Relaxed crystal structures

Ni3Tl2S2 (R-3m), relaxed in r2SCAN:
{"group": "R-3m", "cell": {"a": 5.49, "c": 13.886}, "sites": [["Ni", "9d", 0.5, 0, 0.5], ["Tl", "3a", 0, 0, 0], ["Tl", "3b", 0, 0, 0.5], ["S", "6c", 0, 0, 0.2718]]}

NiBr2 (R-3m), relaxed in r2SCAN:
{"group": "R-3m", "cell": {"a": 3.666, "c": 19.111}, "sites": [["Ni", "3a", 0, 0, 0], ["Br", "6c", 0, 0, 0.2592]]}

FeNi3 (R-3m), relaxed in r2SCAN:
{"group": "R-3m", "cell": {"a": 4.969, "c": 18.245}, "sites": [["Fe", "3a", 0, 0, 0], ["Fe", "6c", 0, 0, 0.2206], ["Ni", "9e", 0.5, 0, 0], ["Ni", "18h", 0.4977, 0.5023, 0.2227]]}

NiPt (R-3m), relaxed in PBE:
{"group": "R-3m", "cell": {"a": 2.717, "c": 12.746}, "sites": [["Pt", "3a", 0, 0, 0], ["Ni", "3b", 0, 0, 0.5]]}

CoNi3Pt4 (R-3m), relaxed in r2SCAN:
{"group": "R-3m", "cell": {"a": 5.403, "c": 12.739}, "sites": [["Co", "3a", 0, 0, 0], ["Ni", "9e", 0.5, 0, 0], ["Pt", "3b", 0, 0, 0.5], ["Pt", "9d", 0.5, 0, 0.5]]}

Fe2Ni3Pd3 (R-3m), relaxed in r2SCAN:
{"group": "R-3m", "cell": {"a": 5.285, "c": 12.685}, "sites": [["Fe", "3a", 0, 0, 0], ["Ni", "9e", 0.5, 0, 0], ["Fe", "3b", 0, 0, 0.5], ["Pd", "9d", 0.5, 0, 0.5]]}

Co3Ni3Pt2 (R-3m), relaxed in r2SCAN:
{"group": "R-3m", "cell": {"a": 5.126, "c": 12.62}, "sites": [["Pt", "3a", 0, 0, 0], ["Ni", "9e", 0.5, 0, 0], ["Pt", "3b", 0, 0, 0.5], ["Co", "9d", 0.5, 0, 0.5]]}

Co4Ni3Pt (R-3m), relaxed in r2SCAN:
{"group": "R-3m", "cell": {"a": 5.041, "c": 12.374}, "sites": [["Co", "3a", 0, 0, 0], ["Ni", "9e", 0.5, 0, 0], ["Pt", "3b", 0, 0, 0.5], ["Co", "9d", 0.5, 0, 0.5]]}

Y2Fe2Co9Ni6 (R-3m), relaxed in r2SCAN:
{"group": "R-3m", "cell": {"a": 8.322, "c": 11.949}, "sites": [["Y", "6c", 0, 0, 0.3497], ["Fe", "6c", 0, 0, 0.0985], ["Co", "9d", 0.5, 0, 0.5], ["Co", "18f", 0.2839, 0, 0], ["Ni", "18h", 0.5021, 0.4979, 0.1469]]}

Co3Ni3Pt2 (R-3m), relaxed in PBE:
{"group": "R-3m", "cell": {"a": 5.17, "c": 12.71}, "sites": [["Pt", "3a", 0, 0, 0], ["Ni", "9e", 0.5, 0, 0], ["Pt", "3b", 0, 0, 0.5], ["Co", "9d", 0.5, 0, 0.5]]}
